Relaxed point defects in Lu4Al2O9 (P21/c)

Each is one defect in a periodic cell, named by the atoms that it adds and removes. Nearby atoms may have rearranged, and its site needn't be the most stable one. Unless it was free, the lattice is the bulk crystal's, which may come from another functional.

One interstitial O atom (Al16Lu32O73, charge -1, atomic moments summing to 0.9 μB), loosely relaxed in r2SCAN:
121
Lattice="-3.771 0 -10.4971 7.1852 -10.2669 0.005 -7.1852 -10.2669 -0.005" pbc="T T T"
O -4.376 -2.724 -10.27
O -4.395 -12.966 -10.202
O -8.434 -12.998 -10.085
O -1.218 -12.94 -9.958
Lu -6.412 -11.62 -9.881
Lu 0.735 -11.627 -9.869
Lu -2.875 -11.473 -9.558
Lu -2.901 -1.238 -9.624
O -8.177 -10.345 -9.331
O -1.002 -10.297 -9.322
O -4.693 -10.174 -9.343
O 2.501 -10.176 -9.343
O -8.255 -7.576 -9.321
O -1.047 -7.551 -9.259
Al -6.636 -6.891 -9.325
Al 0.565 -6.869 -9.335
Al -2.664 -6.905 -9.152
Al -2.676 -17.176 -9.133
O -6.49 -15.445 -8.952
O -6.524 -5.218 -8.856
O -2.772 -5.202 -8.919
O -2.746 -15.5 -8.749
Lu -4.591 -14.359 -8.383
Lu -4.605 -4.101 -8.398
Lu -1.07 -3.941 -8.231
Lu -1.063 -14.188 -8.129
O -6.182 -12.862 -8.043
O 0.97 -12.878 -8.024
O -6.111 -7.752 -7.902
O 1.108 -7.714 -7.902
O -3.104 -12.88 -7.786
O -3.162 -2.597 -7.829
O -3.026 -18.062 -7.66
O -3.046 -7.744 -7.657
Lu -8.178 -9.093 -7.512
Lu -0.985 -9.075 -7.504
Lu 2.526 -9.257 -7.296
Lu -4.656 -9.234 -7.278
O -2.725 -10.355 -6.843
O -6.481 -10.333 -6.781
O 0.683 -10.348 -6.785
O 4.439 -10.348 -6.8
Al -6.593 -12.031 -6.556
Al 0.621 -12.058 -6.509
O -1.016 -2.434 -6.488
O -4.606 -15.305 -6.373
O -1.044 -5.193 -6.427
O -4.529 -5.061 -6.356
Al -2.633 -1.763 -6.385
O -1.057 -15.476 -6.331
O -0.984 -12.728 -6.311
Al -2.588 -12.025 -6.348
Lu -6.346 -6.359 -6.097
Lu 0.817 -6.367 -6.084
Lu -2.842 -16.715 -5.903
Lu -2.81 -6.441 -5.858
O -0.755 -18.155 -5.666
O -0.792 -7.861 -5.658
O 2.27 -7.863 -5.455
O -4.915 -7.878 -5.432
O -6.107 -12.652 -5.006
O 1.289 -12.63 -5.027
O -3.065 -12.643 -4.793
O -2.932 -2.43 -4.796
Lu -0.956 -3.781 -4.633
Lu -1.013 -14.21 -4.461
Lu -4.644 -14.154 -4.368
O -2.846 -15.38 -4.156
Lu 2.63 -14.191 -4.245
Al -1.131 -18.782 -4.076
O -2.752 -18.104 -4.065
O 0.794 -15.489 -4.12
Al -1.167 -8.506 -4.078
O 0.759 -5.221 -4.097
O -2.629 -5.093 -4.122
O -2.779 -7.828 -4.019
Al -4.403 -8.467 -3.876
Al 2.82 -8.485 -3.933
O -1.043 -10.18 -3.677
O 2.748 -10.177 -3.707
O -8.194 -10.191 -3.625
O -4.485 -10.169 -3.608
Lu 0.905 -11.263 -3.244
Lu -6.306 -11.301 -3.141
O -0.721 -12.7 -2.865
Lu -2.748 -11.47 -2.949
Lu 4.379 -11.476 -2.927
O -0.75 -2.535 -2.781
O -0.608 -17.924 -2.646
O -4.835 -12.8 -2.557
O 2.408 -12.654 -2.599
O -0.616 -7.668 -2.648
O 2.41 -7.677 -2.429
O -4.77 -7.63 -2.369
Lu -2.758 -16.622 -2.315
Lu -2.664 -6.319 -2.287
Lu 0.793 -16.336 -2.013
O -1.18 -15.256 -1.985
Lu 0.819 -6.156 -2.04
O 2.843 -15.235 -1.917
O 2.727 -5.074 -1.568
O -1.002 -5.072 -1.513
Al -0.898 -13.639 -1.353
Al -1.173 -3.371 -1.29
Al -4.242 -13.664 -1.156
O -2.619 -12.993 -1.207
O 4.392 -13.01 -1.154
Al 2.652 -13.627 -1.129
O 0.937 -10.354 -1.104
O -6.251 -10.323 -1.095
O -2.742 -10.204 -1.133
O 4.425 -10.196 -1.124
O 0.874 -14.184 -1.014
Lu -0.875 -19.27 -0.856
Lu -0.853 -9.035 -0.846
Lu -4.483 -8.97 -0.628
Lu 2.663 -8.943 -0.601
O -2.47 -7.522 -0.41
O 4.678 -7.514 -0.428
O 0.46 -17.668 -0.163
O 0.583 -7.53 -0.188

One interstitial Lu atom (Al16Lu33O72, charge +3), loosely relaxed in r2SCAN:
121
Lattice="-3.771 0 -10.4971 7.1852 -10.2669 0.005 -7.1852 -10.2669 -0.005" pbc="T T T"
O -4.418 -12.905 -10.294
Lu -4.575 -5.457 -10.33
O -4.197 -3.166 -10.344
O -8.457 -13.082 -10.091
O -1.295 -12.977 -10.056
Lu -6.45 -11.555 -9.898
Lu 0.658 -11.539 -9.831
Lu -2.928 -1.364 -9.739
Lu -2.932 -11.447 -9.598
O -8.306 -10.389 -9.378
O 2.477 -10.306 -9.399
O -4.715 -10.108 -9.362
O -8.237 -7.619 -9.407
Al 0.581 -6.925 -9.37
O -1.03 -10.304 -9.33
O -1.05 -7.576 -9.325
Al -2.676 -17.214 -9.218
Al -6.712 -6.862 -9.227
Al -2.588 -6.902 -9.057
O -2.732 -15.493 -9.036
O -6.302 -5.149 -8.967
O -6.508 -15.545 -8.802
O -2.983 -5.211 -8.791
Lu -4.588 -14.38 -8.51
Lu -1.151 -14.16 -8.185
Lu -1.039 -3.911 -8.212
O -6.242 -12.903 -8.131
O 0.927 -12.82 -8.022
O 1.088 -7.822 -7.963
Lu -4.626 -3.906 -7.879
O -3.136 -12.907 -7.839
O -6.146 -7.667 -7.821
O -3.1 -2.49 -7.818
O -3.022 -18.017 -7.706
O -3.013 -7.766 -7.623
Lu -8.217 -9.1 -7.537
Lu -0.976 -9.089 -7.489
Lu 2.557 -9.268 -7.326
Lu -4.683 -9.213 -7.29
O -2.783 -10.357 -6.898
O -6.513 -10.344 -6.926
O 0.702 -10.323 -6.763
O 4.47 -10.269 -6.669
Al -6.568 -12.035 -6.639
O -4.505 -15.297 -6.461
Al 0.559 -12.006 -6.491
O -1.119 -5.212 -6.456
O -1.014 -15.472 -6.435
O -1.042 -12.685 -6.428
Al -2.658 -12.011 -6.398
O -0.985 -2.439 -6.424
Lu 0.853 -6.341 -6.277
Al -2.576 -1.691 -6.343
O -4.585 -5.098 -6.161
Lu -2.827 -16.725 -5.884
Lu -6.396 -6.427 -5.933
Lu -2.802 -6.489 -5.833
O -0.816 -18.167 -5.673
O -0.752 -7.828 -5.669
O 2.309 -7.815 -5.512
O -4.946 -7.955 -5.399
O -5.924 -12.557 -5.134
O 1.135 -12.718 -5.013
O -2.991 -12.595 -4.783
O -3.028 -2.451 -4.836
Lu -1.001 -3.865 -4.673
Lu -0.948 -14.06 -4.615
Lu -4.578 -14.116 -4.483
O 0.808 -5.196 -4.281
Lu 2.563 -14.196 -4.182
Al -1.167 -18.759 -4.076
O -2.71 -15.309 -4.115
Al -1.115 -8.498 -4.097
O -2.701 -5.104 -4.092
O -2.767 -18.061 -4.023
O 0.72 -15.482 -4.021
Al 2.823 -8.493 -3.995
O -2.76 -7.875 -4.049
Al -4.378 -8.505 -3.867
O 2.706 -10.189 -3.764
O -0.996 -10.184 -3.714
O -4.468 -10.178 -3.503
O -8.22 -10.132 -3.546
Lu -6.304 -11.322 -3.293
Lu 0.893 -11.255 -3.17
Lu -2.698 -11.372 -2.981
Lu 4.371 -11.428 -3.015
O -0.805 -2.448 -2.983
O -0.7 -12.767 -2.819
O -0.596 -17.876 -2.677
O -5.081 -12.956 -2.595
O -0.636 -7.645 -2.641
O 2.385 -12.677 -2.531
O 2.404 -7.724 -2.465
O -4.706 -7.61 -2.374
Lu -2.773 -6.376 -2.369
Lu 0.96 -6.18 -2.388
Lu -2.66 -16.556 -2.285
Lu 0.797 -16.399 -1.976
O -0.939 -4.964 -1.858
O 2.756 -15.227 -1.732
O -1.031 -15.287 -1.473
O 2.751 -5.134 -1.55
Al -1.051 -3.233 -1.484
Al -1.144 -13.57 -1.328
O -2.776 -12.893 -1.296
Al -4.354 -13.691 -1.202
O -6.326 -10.453 -1.175
O 4.359 -10.222 -1.153
Al 2.894 -13.589 -1.136
O 4.534 -12.933 -1.143
O 0.901 -10.243 -1.102
O -2.735 -10.055 -1.125
Lu -0.92 -19.358 -0.967
Lu -0.861 -8.946 -0.797
Lu -4.692 -9.073 -0.686
Lu 2.703 -8.95 -0.649
O 4.7 -7.558 -0.462
O -2.215 -7.124 -0.312
O 0.542 -17.896 -0.224
O 0.469 -7.195 -0.148

One interstitial Lu atom (Al16Lu33O72, charge +2, atomic moments summing to 0.5 μB), loosely relaxed in r2SCAN:
121
Lattice="-3.771 0 -10.4971 7.1852 -10.2669 0.005 -7.1852 -10.2669 -0.005" pbc="T T T"
O -4.395 -12.921 -10.279
O -4.243 -3.125 -10.324
Lu -4.601 -5.426 -10.234
O -8.469 -13.094 -10.125
O -1.321 -12.968 -10.084
Lu -6.438 -11.546 -9.883
Lu 0.652 -11.537 -9.858
Lu -2.913 -1.362 -9.768
Lu -2.928 -11.45 -9.588
O -8.29 -10.392 -9.387
O 2.482 -10.311 -9.416
O -4.72 -10.11 -9.358
O -8.258 -7.636 -9.413
Al 0.598 -6.931 -9.365
O -1.033 -10.297 -9.342
O -1.036 -7.587 -9.314
Al -2.694 -17.223 -9.213
Al -6.742 -6.868 -9.225
O -2.749 -15.505 -9.021
Al -2.57 -6.899 -9.049
O -6.377 -5.162 -8.928
O -6.492 -15.545 -8.827
O -2.935 -5.212 -8.78
Lu -4.585 -14.38 -8.495
Lu -1.128 -14.163 -8.203
Lu -1.048 -3.898 -8.22
O -6.252 -12.899 -8.126
O 0.836 -12.839 -8.121
O 1.109 -7.825 -7.959
O -2.93 -2.534 -7.927
O -3.137 -12.9 -7.832
O -6.169 -7.7 -7.833
Lu -4.618 -3.777 -7.84
O -3.029 -18.034 -7.7
O -3.014 -7.77 -7.621
Lu -8.225 -9.118 -7.535
Lu -0.967 -9.113 -7.481
Lu 2.553 -9.316 -7.315
Lu -4.684 -9.222 -7.28
O -2.772 -10.355 -6.892
O -6.513 -10.349 -6.91
O 0.689 -10.348 -6.779
O 4.475 -10.299 -6.692
Al -6.587 -12.041 -6.628
O -0.999 -12.685 -6.453
Al 0.662 -12.053 -6.512
O -1.028 -15.471 -6.432
O -4.508 -15.306 -6.448
Al -2.612 -12.013 -6.406
O -1.097 -5.21 -6.447
O -1 -2.43 -6.395
Al -2.649 -1.736 -6.374
Lu 0.861 -6.353 -6.264
O -4.576 -5.147 -6.207
Lu -6.398 -6.421 -5.961
Lu -2.821 -16.731 -5.884
Lu -2.798 -6.467 -5.843
O -0.829 -18.167 -5.678
O -0.743 -7.839 -5.665
O 2.301 -7.836 -5.504
O -4.971 -7.965 -5.402
O -5.924 -12.572 -5.132
O 1.007 -12.7 -4.915
O -2.962 -12.605 -4.796
O -2.977 -2.448 -4.799
Lu -0.992 -3.843 -4.672
Lu -0.946 -14.037 -4.622
Lu -4.565 -14.121 -4.485
Lu 2.552 -14.143 -4.294
O 0.812 -5.195 -4.256
Al -1.169 -18.761 -4.079
O -2.712 -15.32 -4.115
Al -1.13 -8.494 -4.091
O -2.765 -7.847 -4.063
O -2.705 -5.083 -4.088
O -2.775 -18.076 -4.015
O 0.74 -15.478 -4.039
Al 2.81 -8.498 -3.982
Al -4.375 -8.493 -3.876
O -1.02 -10.172 -3.681
O 2.692 -10.195 -3.746
O -4.455 -10.166 -3.527
O -8.217 -10.132 -3.539
Lu -6.289 -11.309 -3.304
Lu 0.864 -11.257 -3.156
Lu -2.721 -11.396 -2.968
Lu 4.366 -11.423 -3.02
O -0.757 -2.457 -2.954
O -0.731 -12.76 -2.794
O -0.599 -17.87 -2.685
O -4.965 -12.881 -2.624
O 2.362 -12.706 -2.555
O -0.656 -7.633 -2.635
O 2.385 -7.718 -2.459
O -4.701 -7.611 -2.376
Lu -2.771 -6.353 -2.357
Lu 0.936 -6.17 -2.352
Lu -2.656 -16.557 -2.295
Lu 0.806 -16.391 -1.993
O -0.944 -4.968 -1.791
O 2.758 -15.259 -1.662
O 2.75 -5.11 -1.598
O -1.027 -15.291 -1.483
Al -1.07 -3.236 -1.466
Al -1.134 -13.578 -1.308
Al -4.328 -13.68 -1.22
Al 2.877 -13.597 -1.153
O -2.753 -12.889 -1.248
O 4.511 -12.926 -1.18
O -6.312 -10.436 -1.196
O 4.361 -10.209 -1.17
O 0.901 -10.23 -1.084
O -2.742 -10.052 -1.121
Lu -0.914 -19.357 -0.975
Lu -0.868 -8.939 -0.796
Lu -4.688 -9.067 -0.688
Lu 2.711 -8.947 -0.649
O 4.697 -7.557 -0.467
O -2.219 -7.127 -0.295
O 0.527 -17.885 -0.229
O 0.462 -7.184 -0.131

One interstitial Al atom (Al17Lu32O72, charge +3), loosely relaxed in r2SCAN:
121
Lattice="-3.771 0 -10.4971 7.1852 -10.2669 0.005 -7.1852 -10.2669 -0.005" pbc="T T T"
O -4.127 -13.191 -10.31
O -4.298 -2.697 -10.291
O -1.605 -13.238 -10.15
O -8.459 -12.977 -10.039
Lu -6.53 -11.516 -9.839
Lu 0.911 -11.464 -9.813
Lu -2.865 -1.2 -9.632
Lu -2.917 -11.449 -9.491
O -0.982 -10.424 -9.37
O -4.736 -10.216 -9.378
O 2.554 -10.11 -9.374
Al -6.61 -6.878 -9.356
O -8.202 -10.27 -9.344
O -1.034 -7.626 -9.339
O -8.233 -7.519 -9.27
Al 0.558 -6.868 -9.327
Al -2.686 -17.221 -9.217
Al -2.648 -6.942 -9.185
O -2.895 -15.471 -9.109
O -2.746 -5.23 -8.964
O -6.548 -15.45 -8.876
O -6.494 -5.212 -8.865
Lu -4.563 -4.099 -8.494
Lu -4.717 -14.381 -8.213
Lu -0.983 -14.162 -8.166
Lu -1.11 -3.958 -8.204
O 0.931 -12.903 -8.115
O -6.166 -12.819 -8.067
O -6.074 -7.75 -7.942
O 1.089 -7.699 -7.891
O -3.117 -12.977 -7.822
O -3.192 -2.561 -7.825
O -3.06 -17.92 -7.668
O -3.008 -7.757 -7.668
Lu -0.969 -9.085 -7.561
Lu -8.157 -9.045 -7.514
Lu -4.658 -9.231 -7.304
Lu 2.554 -9.183 -7.291
O -2.759 -10.415 -7.017
O 0.741 -10.35 -6.958
O -6.49 -10.323 -6.796
O 4.472 -10.286 -6.822
Al 0.617 -12.019 -6.61
O -0.996 -12.669 -6.458
Al -6.582 -12.025 -6.545
O -1.003 -2.437 -6.485
O -1.106 -15.445 -6.448
Al -2.635 -12.047 -6.418
O -1.076 -5.204 -6.367
O -4.516 -5.043 -6.443
Al -2.597 -1.706 -6.421
O -4.542 -15.338 -6.292
Lu -6.344 -6.34 -6.214
Lu 0.806 -6.395 -6.056
Lu -2.827 -6.457 -5.886
Lu -2.801 -16.724 -5.823
O -0.776 -18.085 -5.673
O -0.729 -7.936 -5.701
O -4.908 -7.827 -5.468
O 2.243 -7.904 -5.429
O 1.144 -12.6 -5.068
O -6.062 -12.703 -5.025
O -3.003 -12.673 -4.832
O -2.951 -2.361 -4.841
Lu -0.953 -14.05 -4.675
Lu -0.952 -3.798 -4.623
Lu 2.613 -14.107 -4.546
Lu -4.599 -14.178 -4.301
O 0.797 -15.444 -4.223
Al -1.17 -18.798 -4.128
O -2.789 -18.13 -4.063
Al -1.096 -8.563 -4.121
O -2.706 -7.883 -4.12
O 0.771 -5.223 -4.067
O -2.631 -15.331 -3.999
Al -4.328 -8.501 -3.976
O -2.776 -5.061 -4.029
Al 2.786 -8.512 -3.907
O -8.193 -10.191 -3.668
O -4.473 -10.192 -3.722
O -0.992 -10.221 -3.632
O 2.699 -10.193 -3.589
Lu -6.299 -11.303 -3.18
Lu 0.896 -11.335 -3.172
Lu -2.8 -11.444 -2.979
Lu 4.435 -11.44 -2.969
O -0.751 -12.823 -2.853
O -0.766 -2.518 -2.805
O -0.708 -17.908 -2.688
O 2.426 -12.841 -2.673
O -0.625 -7.655 -2.68
O -4.815 -12.776 -2.554
O -4.616 -7.61 -2.474
Lu 0.869 -16.558 -2.352
O 2.474 -7.642 -2.395
Lu -2.521 -6.45 -2.352
Lu -2.774 -16.692 -2.28
Lu 0.841 -6.152 -2.006
O 2.759 -5.049 -1.586
O -1.009 -5.057 -1.526
Al -1.116 -13.593 -1.352
O -0.485 -15.22 -1.268
Al -1.099 -3.348 -1.298
O 2.232 -15.224 -1.206
Al 2.908 -13.602 -1.211
O -6.232 -10.335 -1.152
O -2.781 -10.21 -1.163
Al -4.317 -13.642 -1.118
O -2.686 -12.974 -1.121
O 4.472 -12.944 -1.068
O 0.917 -10.416 -1.083
O 4.46 -10.181 -1.141
Lu -0.841 -19.271 -0.895
Lu -0.879 -9.082 -0.861
Lu 2.638 -9.033 -0.638
Lu -4.524 -8.895 -0.629
O -2.479 -7.53 -0.439
O 4.804 -7.446 -0.402
O 0.674 -17.834 -0.291
O 0.565 -7.574 -0.211
Al 0.875 -14.566 -0.122

O in place of one Lu atom (Al16Lu31O73, charge +1, atomic moments summing to 1.8 μB), loosely relaxed in r2SCAN:
120
Lattice="-3.771 0 -10.4971 7.1852 -10.2669 0.005 -7.1852 -10.2669 -0.005" pbc="T T T"
O -4.352 -13.004 -10.287
O -4.371 -2.723 -10.292
O -8.466 -12.99 -10.062
O -1.248 -12.934 -10.026
Lu -6.434 -11.58 -9.898
Lu 0.944 -11.732 -9.767
Lu -2.963 -11.524 -9.589
O -0.882 -10.246 -9.63
Lu -2.85 -1.226 -9.648
O 2.501 -10.192 -9.415
O -8.174 -10.323 -9.34
O -4.722 -10.175 -9.347
O -1.048 -7.519 -9.285
Al -6.607 -6.883 -9.339
Al 0.561 -6.877 -9.344
Al -2.648 -17.19 -9.165
O -8.215 -7.571 -9.235
Al -2.647 -6.89 -9.153
O -2.776 -15.485 -8.996
O -6.515 -15.475 -8.854
O -6.501 -5.199 -8.942
O -2.737 -5.194 -8.86
Lu -4.61 -14.403 -8.449
Lu -4.574 -4.155 -8.408
Lu -1.096 -14.269 -8.228
Lu -1.05 -3.952 -8.212
O -6.192 -12.859 -8.086
O 0.986 -12.96 -8.043
O -3.145 -12.946 -7.85
O -6.044 -7.715 -7.909
O 1.061 -7.746 -7.899
O -3.2 -2.569 -7.849
O -3.064 -18.003 -7.67
Lu -0.962 -8.975 -7.557
O -3.001 -7.749 -7.649
Lu -8.166 -9.085 -7.512
Lu -4.639 -9.226 -7.309
Lu 2.53 -9.226 -7.312
O -2.656 -10.426 -7.139
O 0.653 -10.408 -7.05
O -6.469 -10.333 -6.791
O 4.443 -10.323 -6.833
Al 0.583 -12.072 -6.585
Al -6.587 -12.041 -6.585
O -1.011 -12.761 -6.457
Al -2.607 -12.048 -6.457
O -1.024 -2.43 -6.472
O -1.077 -15.521 -6.404
O -4.544 -15.338 -6.376
O -1.051 -5.203 -6.384
O -4.56 -5.056 -6.367
Al -2.633 -1.743 -6.429
Lu -6.354 -6.396 -6.088
Lu 0.84 -6.366 -6.095
Lu -2.82 -6.439 -5.858
Lu -2.842 -16.755 -5.83
O -0.77 -7.899 -5.694
O -0.76 -18.189 -5.637
O -4.874 -7.866 -5.456
O 2.281 -7.914 -5.464
O 1.16 -12.629 -5.06
O -6.08 -12.66 -5.043
O -3.036 -12.628 -4.867
O -3.017 -2.357 -4.835
Lu -0.992 -14.124 -4.624
Lu -0.933 -3.817 -4.626
Lu -4.621 -14.156 -4.397
Lu 2.565 -14.162 -4.384
O 0.775 -15.47 -4.116
O -2.743 -15.337 -4.069
Al -1.143 -8.534 -4.1
O 0.766 -5.206 -4.115
O -2.731 -5.038 -4.098
Al -1.156 -18.778 -4.04
O -2.766 -18.116 -4.011
O -2.738 -7.808 -4.029
Al -4.36 -8.467 -3.91
Al 2.782 -8.472 -3.881
O -1.064 -10.244 -3.816
O -4.483 -10.173 -3.699
O 2.662 -10.179 -3.655
O -8.296 -10.155 -3.437
Lu -6.309 -11.298 -3.183
Lu 0.832 -11.311 -3.24
Lu 4.316 -11.475 -3.035
Lu -2.789 -11.441 -2.998
O -0.754 -12.805 -2.865
O -0.751 -2.509 -2.849
O -0.556 -17.912 -2.661
O -0.565 -7.745 -2.655
O -4.88 -12.801 -2.591
O 2.331 -12.771 -2.591
O 2.422 -7.489 -2.508
O -4.733 -7.619 -2.42
Lu -2.727 -6.286 -2.272
Lu -2.794 -16.604 -2.212
Lu 0.823 -16.384 -2.043
Lu 0.826 -6.176 -2.019
O -1.012 -15.303 -1.58
O 2.745 -15.268 -1.562
O -1.048 -5.031 -1.597
O 2.715 -5.046 -1.497
Al -1.119 -3.335 -1.353
Al -1.114 -13.605 -1.34
Al -4.333 -13.628 -1.152
O -2.724 -12.937 -1.22
O 4.473 -12.856 -1.205
O -2.738 -10.175 -1.18
Al 2.859 -13.583 -1.133
O 0.632 -10.617 -1.147
O -6.227 -10.35 -1.134
O 4.189 -10.111 -1
Lu -0.8 -19.23 -0.877
Lu -0.864 -9.001 -0.824
Lu -4.496 -8.917 -0.616
O 2.999 -9.648 -0.42
O -2.526 -7.528 -0.441
O 4.965 -7.39 -0.366
O 0.668 -17.839 -0.22
O 0.341 -7.341 -0.122

O in place of one Lu atom (Al16Lu31O73, charge -1), loosely relaxed in r2SCAN:
120
Lattice="-3.771 0 -10.4971 7.1852 -10.2669 0.005 -7.1852 -10.2669 -0.005" pbc="T T T"
O -4.36 -13.051 -10.299
O -4.36 -2.734 -10.301
O -8.46 -12.992 -10.056
O -1.262 -12.993 -10.06
Lu -6.411 -11.576 -9.909
Lu 0.939 -11.71 -9.816
Lu -2.938 -11.506 -9.732
O -0.834 -10.284 -9.594
Lu -2.85 -1.224 -9.638
O 2.532 -10.204 -9.36
O -8.167 -10.324 -9.34
O -4.721 -10.188 -9.323
Al -6.589 -6.882 -9.344
Al 0.574 -6.885 -9.336
O -8.2 -7.566 -9.209
O -1.04 -7.458 -9.191
Al -2.656 -6.895 -9.157
Al -2.63 -17.181 -9.146
O -2.765 -15.478 -8.978
O -6.496 -5.195 -8.937
O -6.482 -15.48 -8.808
O -2.745 -5.19 -8.825
Lu -4.585 -14.374 -8.444
Lu -4.574 -4.143 -8.396
Lu -1.096 -14.24 -8.225
Lu -1.034 -3.972 -8.216
O -6.191 -12.851 -8.084
O 0.977 -12.927 -8.053
O -3.129 -12.896 -7.875
O 1.127 -7.76 -7.907
O -6.03 -7.718 -7.915
O -3.209 -2.556 -7.836
O -3.044 -18.007 -7.66
Lu -0.951 -8.977 -7.585
O -3.035 -7.744 -7.64
Lu -8.157 -9.086 -7.509
Lu -4.625 -9.242 -7.305
Lu 2.549 -9.244 -7.277
O -2.648 -10.371 -7.033
O 0.684 -10.386 -6.947
O -6.478 -10.332 -6.784
O 4.476 -10.328 -6.811
Al 0.592 -12.065 -6.567
Al -6.592 -12.038 -6.582
O -1.009 -12.748 -6.455
Al -2.601 -12.021 -6.461
O -1.021 -2.446 -6.473
O -1.08 -15.508 -6.412
O -4.521 -15.32 -6.375
O -1.033 -5.196 -6.387
O -4.565 -5.054 -6.365
Al -2.626 -1.749 -6.409
Lu -6.36 -6.39 -6.108
Lu 0.865 -6.357 -6.125
Lu -2.805 -6.415 -5.891
Lu -2.83 -16.767 -5.806
O -0.786 -18.162 -5.654
O -0.73 -7.879 -5.706
O -4.933 -7.883 -5.45
O 2.346 -7.872 -5.459
O 1.148 -12.676 -5.052
O -6.072 -12.658 -5.047
O -3.039 -12.629 -4.877
O -3.021 -2.378 -4.826
Lu -0.983 -14.13 -4.626
Lu -0.933 -3.829 -4.619
Lu -4.617 -14.16 -4.404
Lu 2.564 -14.177 -4.352
Al -1.131 -18.821 -4.067
O 0.772 -15.496 -4.133
O -2.75 -15.34 -4.061
Al -1.145 -8.529 -4.131
O -2.75 -7.824 -4.11
O 0.769 -5.196 -4.127
O -2.72 -5.055 -4.111
O -2.724 -18.125 -3.954
O -1.071 -10.239 -3.857
Al -4.366 -8.481 -3.928
Al 2.805 -8.464 -3.867
O -4.479 -10.185 -3.706
O 2.668 -10.177 -3.698
O -8.29 -10.243 -3.643
Lu -6.314 -11.287 -3.185
Lu 0.818 -11.279 -3.186
Lu -2.766 -11.431 -3.008
Lu 4.312 -11.448 -3.023
O -0.775 -12.804 -2.89
O -0.729 -2.518 -2.842
O -0.425 -18.062 -2.68
O -0.637 -7.723 -2.663
O -4.889 -12.812 -2.591
O 2.329 -12.763 -2.591
O 2.399 -7.473 -2.53
O -4.69 -7.634 -2.43
Lu -2.7 -6.335 -2.304
Lu -2.855 -16.605 -2.193
Lu 0.824 -16.427 -2.07
Lu 0.811 -6.211 -1.984
O -0.994 -15.309 -1.661
O 2.739 -15.283 -1.647
O -1.059 -5.038 -1.62
Al -1.112 -13.62 -1.367
O 2.692 -5.047 -1.448
Al -1.113 -3.351 -1.359
Al -4.338 -13.624 -1.15
Al 2.862 -13.615 -1.16
O -2.724 -12.947 -1.231
O 4.475 -12.904 -1.218
O 0.522 -10.64 -1.176
O -2.756 -10.181 -1.182
O -6.243 -10.359 -1.127
O 4.369 -10.167 -1.03
Lu -0.817 -19.211 -0.812
Lu -0.839 -9.009 -0.808
Lu -4.486 -8.904 -0.61
O -2.18 -17.592 -0.371
O 3.187 -9.553 -0.378
O -2.565 -7.535 -0.448
O 0.707 -17.821 -0.209
O 0.287 -7.313 -0.097
